Relaxed surfaces of In3Hf6N4 (P-6m2)

Miller indices refer to the conventional cell with roughly a = 3.2 Å, c = 23.2 Å. A slab's termination, or an adsorbate's site, needn't be the most stable one. Unless it was free, the lattice is the bulk crystal's, which may come from another functional.

A (0001) slab (6 Hf, 3 In and 4 N atoms), relaxed in r2SCAN:
13
Lattice="3.2072 0 0 -1.6036 2.7775 0 0 0 35.2208" pbc="T T F"
In 0 0 7.463
Hf 0 1.852 9.934
N 1.604 0.926 11.282
Hf 0 0 12.564
N 0 1.852 13.832
Hf 1.604 0.926 15.153
In 0 0 17.61
Hf 1.604 0.926 20.068
N 0 1.852 21.389
Hf 0 0 22.656
N 1.604 0.926 23.939
Hf 0 1.852 25.287
In 0 0 27.758
